Relaxed surfaces of ThNSi3 (P-3m1)

Miller indices refer to the conventional cell with roughly a = 3.9 Å, c = 14.6 Å. A slab's termination, or an adsorbate's site, needn't be the most stable one. Unless it was free, the lattice is the bulk crystal's, which may come from another functional.

A (0001) slab (2 N, 6 Si and 2 Th atoms), relaxed in r2SCAN:
10
Lattice="3.9186 0 0 -1.9593 3.3936 0 0 0 28.8715" pbc="T T F"
N 1.959 1.131 7.927
Th 0 2.262 8.435
Si 0 0 10.84
Si 0 2.262 11.713
Si 0 2.262 14.064
Si 1.959 1.131 14.808
Si 1.959 1.131 17.158
Si 0 0 18.031
Th 1.959 1.131 20.437
N 0 2.262 20.945

A (10-11) slab (8 N, 24 Si and 8 Th atoms), relaxed in r2SCAN with the first 15 atoms held:
40
Lattice="3.9186 0 0 1.9593 15.4839 0 0 0 28.6315" pbc="T T F"
Th 3.919 12.785 12.134
Si 3.919 3.72 12.417
Si 1.959 10.139 12.699
N 3.919 15.15 12.665
Si 3.919 6.014 12.932
Si 1.959 6.495 14.199
Si 3.919 2.37 14.432
N 3.919 12.843 14.466
Si 1.959 8.789 14.715
Th 3.919 15.208 14.997
Th 1.959 12.041 15.445
Si 1.959 2.976 15.728
Si 3.919 9.395 16.01
N 1.959 14.406 15.976
Si 1.959 5.27 16.243
N 3.919 14.531 7.901
Si 3.919 3.792 8.066
Th 1.959 1.27 8.381
Th 1.959 13.673 8.701
Si 1.959 9.277 8.873
Si 1.959 4.673 9.065
N 3.919 0.482 9.343
Si 3.919 10.562 9.292
Si 1.959 7.001 9.722
Si 3.919 7.258 10.991
Si 1.959 3.207 11.061
N 1.959 13.584 11.058
Si 3.919 9.529 11.475
Th 3.919 0.494 11.676
Si 3.919 5.773 17.405
Si 1.959 1.724 17.769
N 1.959 11.932 17.808
Si 3.919 8.037 17.937
Th 1.959 14.434 18.404
Th 3.919 11.3 18.771
Si 3.919 2.24 19.063
N 3.919 13.49 19.167
Si 1.959 8.33 19.346
Si 3.919 4.64 19.503
Si 1.959 5.964 19.747

A (10-11) slab (8 N, 24 Si and 8 Th atoms), relaxed in r2SCAN with the first 15 atoms held:
40
Lattice="3.9186 0 0 1.9593 15.4839 0 0 0 28.6315" pbc="T T F"
Th 3.919 12.785 12.134
Si 3.919 3.72 12.417
Si 1.959 10.139 12.699
N 3.919 15.15 12.665
Si 3.919 6.014 12.932
Si 1.959 6.495 14.199
Si 3.919 2.37 14.432
N 3.919 12.843 14.466
Si 1.959 8.789 14.715
Th 3.919 15.208 14.997
Th 1.959 12.041 15.445
Si 1.959 2.976 15.728
Si 3.919 9.395 16.01
N 1.959 14.406 15.976
Si 1.959 5.27 16.243
N 3.919 14.52 7.901
Si 3.919 3.787 8.061
Th 1.959 1.258 8.376
Th 1.959 13.662 8.702
Si 1.959 9.282 8.826
Si 1.959 4.674 9.061
N 3.919 0.476 9.34
Si 3.919 10.559 9.284
Si 1.959 7.004 9.712
Si 3.919 7.255 10.988
Si 1.959 3.206 11.059
N 1.959 13.582 11.059
Si 3.919 9.526 11.471
Th 3.919 0.492 11.674
Si 3.919 5.777 17.411
Si 1.959 1.721 17.775
N 1.959 11.935 17.809
Si 3.919 8.039 17.937
Th 1.959 14.425 18.403
Th 3.919 11.293 18.771
Si 3.919 2.275 19.046
N 3.919 13.488 19.17
Si 1.959 8.337 19.345
Si 3.919 4.667 19.516
Si 1.959 5.972 19.837

A (10-12) slab (8 N, 24 Si and 8 Th atoms), relaxed in r2SCAN:
40
Lattice="3.9186 0 0 0 16.5621 0 0 0 27.8329" pbc="T T F"
N 1.959 12.587 8.415
Si 0 5.032 8.672
Si 0 7.313 8.849
Th 0 11.595 9.052
Si 1.959 8.599 9.261
Th 1.959 14.675 9.298
Si 0 0.654 9.46
Si 1.959 4.958 10.026
N 0 13.736 10.1
Si 1.959 1.176 10.705
Si 1.959 7.019 11.154
N 0 11.089 11.355
Si 1.959 3.315 11.723
Th 1.959 10.118 12.258
Si 1.959 15.978 12.346
Th 0 13.286 12.403
Si 0 7.453 12.476
Si 0 3.54 13.058
N 1.959 12.289 13.237
Si 0 16.317 13.731
Si 0 5.681 14.102
N 1.959 9.709 14.595
Si 0 1.896 14.775
Th 0 8.713 15.43
Si 0 14.545 15.357
Si 1.959 6.021 15.487
Th 1.959 11.881 15.575
Si 1.959 2.121 16.11
N 0 10.909 16.478
Si 1.959 14.979 16.679
Si 1.959 4.26 17.128
N 0 8.262 17.733
Si 1.959 0.478 17.807
Si 0 4.783 18.373
Th 1.959 7.323 18.535
Si 1.959 13.399 18.572
Th 0 10.403 18.781
Si 0 14.685 18.984
Si 0 0.404 19.161
N 1.959 9.411 19.418

A (10-10) slab (6 N, 18 Si and 6 Th atoms), relaxed in r2SCAN:
30
Lattice="3.9186 0 0 0 15.1075 0 0 0 25.8009" pbc="T T F"
Si 0 3.568 7.518
Si 1.959 4.624 8.238
Th 1.959 1.442 8.909
N 1.959 14.295 8.996
Si 1.959 6.412 9.68
Th 0 13.633 9.956
N 0 0.99 10.09
Si 0 7.679 10.136
Si 0 10.086 10.263
Si 1.959 4.235 10.996
Si 1.959 11.051 11.173
Si 0 4.819 12.318
N 0 14.156 12.313
Th 0 1.512 12.354
Si 0 7.148 12.406
Si 1.959 7.96 13.395
Th 1.959 13.595 13.447
N 1.959 0.951 13.488
Si 1.959 10.288 13.483
Si 0 4.057 14.628
Si 0 10.873 14.805
Si 1.959 5.022 15.538
Si 1.959 7.429 15.665
N 1.959 14.117 15.711
Th 1.959 1.474 15.845
Si 0 8.695 16.12
N 0 0.813 16.805
Th 0 13.666 16.892
Si 0 10.484 17.563
Si 1.959 11.54 18.283

A (10-11) slab (16 N, 48 Si and 16 Th atoms), relaxed in r2SCAN:
80
Lattice="3.9186 0 0 0 30.9678 0 0 0 30.1318" pbc="T T F"
Si 1.959 5.822 8.99
Si 0 7.097 9.323
N 1.959 13.632 9.368
N 0 29.446 9.386
Si 1.959 3.48 9.456
Si 0 9.462 9.734
Si 0 18.528 9.653
Th 1.959 15.814 9.783
Th 0 0.688 9.902
Th 0 12.718 10.176
Si 1.959 24.168 10.224
Th 1.959 28.554 10.151
Si 1.959 19.575 10.465
N 0 15.153 10.763
Si 0 25.418 10.765
N 1.959 30.909 10.825
Si 0 3.782 10.874
Si 1.959 9.973 11.023
Si 1.959 21.906 11.147
Si 0 6.039 11.451
Si 1.959 17.962 12.363
Si 0 22.095 12.436
N 1.959 28.419 12.484
Si 1.959 6.537 12.647
N 0 12.827 12.568
Si 0 2.329 12.731
Si 0 24.373 12.943
Si 1.959 8.81 13.147
Th 0 15.173 13.113
Th 1.959 30.736 13.209
Th 1.959 12.036 13.605
Th 0 27.58 13.563
Si 0 18.465 13.72
Si 1.959 2.926 14.022
N 1.959 14.396 14.123
Si 1.959 25.009 14.185
N 0 29.879 14.194
Si 0 20.748 14.332
Si 0 9.41 14.407
Si 1.959 5.23 14.587
Si 1.959 21.276 15.545
Si 0 17.095 15.725
Si 0 5.757 15.8
Si 1.959 1.496 15.947
N 0 27.594 15.937
N 1.959 12.109 16.009
Si 1.959 23.58 16.11
Si 0 8.04 16.412
Th 1.959 14.469 16.527
Th 0 29.893 16.568
Th 1.959 26.737 16.923
Th 0 11.333 17.018
Si 1.959 17.695 16.985
Si 0 2.132 17.189
Si 0 24.176 17.401
Si 1.959 19.969 17.485
N 0 13.679 17.563
N 1.959 29.054 17.648
Si 0 4.41 17.696
Si 1.959 8.543 17.769
Si 0 20.466 18.68
Si 1.959 4.599 18.984
Si 1.959 16.532 19.109
Si 0 22.723 19.258
N 1.959 26.564 19.307
Si 0 1.088 19.367
N 0 11.353 19.369
Si 1.959 6.93 19.666
Si 1.959 2.337 19.908
Th 0 13.788 19.956
Th 1.959 28.919 19.981
Th 0 25.817 20.23
Th 1.959 10.691 20.349
Si 0 17.043 20.398
Si 0 7.977 20.479
Si 1.959 23.025 20.676
N 0 28.027 20.745
N 1.959 12.873 20.764
Si 0 19.408 20.809
Si 1.959 20.683 21.142

A (10-11) slab (16 N, 48 Si and 16 Th atoms), relaxed in r2SCAN:
80
Lattice="3.9186 0 0 0 30.9678 0 0 0 30.1318" pbc="T T F"
Si 1.959 5.822 8.887
Si 0 7.077 9.309
N 1.959 13.635 9.367
N 0 29.453 9.383
Si 1.959 3.483 9.457
Si 0 18.529 9.627
Si 0 9.439 9.744
Th 1.959 15.817 9.784
Th 0 0.697 9.902
Th 1.959 28.564 10.147
Th 0 12.721 10.176
Si 1.959 24.159 10.231
Si 1.959 19.557 10.458
N 0 15.15 10.764
Si 0 25.416 10.753
N 1.959 30.912 10.826
Si 0 3.784 10.877
Si 1.959 9.977 11.019
Si 1.959 21.887 11.143
Si 0 6.04 11.443
Si 1.959 17.959 12.362
Si 0 22.084 12.435
N 1.959 28.421 12.483
Si 1.959 6.539 12.642
N 0 12.827 12.568
Si 0 2.33 12.733
Si 0 24.366 12.934
Si 1.959 8.81 13.143
Th 0 15.172 13.114
Th 1.959 30.74 13.208
Th 1.959 12.037 13.605
Th 0 27.584 13.562
Si 0 18.462 13.723
Si 1.959 2.926 14.025
N 1.959 14.395 14.123
Si 1.959 25.007 14.178
N 0 29.88 14.197
Si 0 20.743 14.336
Si 0 9.414 14.403
Si 1.959 5.233 14.582
Si 1.959 21.273 15.55
Si 0 17.092 15.729
Si 0 5.762 15.796
N 0 27.593 15.935
Si 1.959 1.498 15.954
N 1.959 12.11 16.009
Si 1.959 23.579 16.107
Si 0 8.043 16.409
Th 1.959 14.468 16.527
Th 0 29.889 16.569
Th 1.959 26.733 16.924
Th 0 11.333 17.018
Si 1.959 17.695 16.989
Si 0 2.139 17.198
Si 0 24.175 17.399
Si 1.959 19.967 17.49
N 0 13.679 17.564
N 1.959 29.052 17.649
Si 0 4.421 17.696
Si 1.959 8.546 17.769
Si 0 20.465 18.688
Si 1.959 4.618 18.989
Si 1.959 16.528 19.113
Si 0 22.721 19.255
N 1.959 26.561 19.306
Si 0 1.089 19.379
N 0 11.355 19.368
Si 1.959 6.948 19.673
Si 1.959 2.346 19.901
Th 0 13.784 19.956
Th 1.959 28.909 19.985
Th 0 25.808 20.23
Th 1.959 10.688 20.348
Si 0 17.067 20.387
Si 0 7.976 20.505
Si 1.959 23.022 20.675
N 0 28.02 20.748
N 1.959 12.871 20.765
Si 0 19.428 20.823
Si 1.959 20.683 21.245
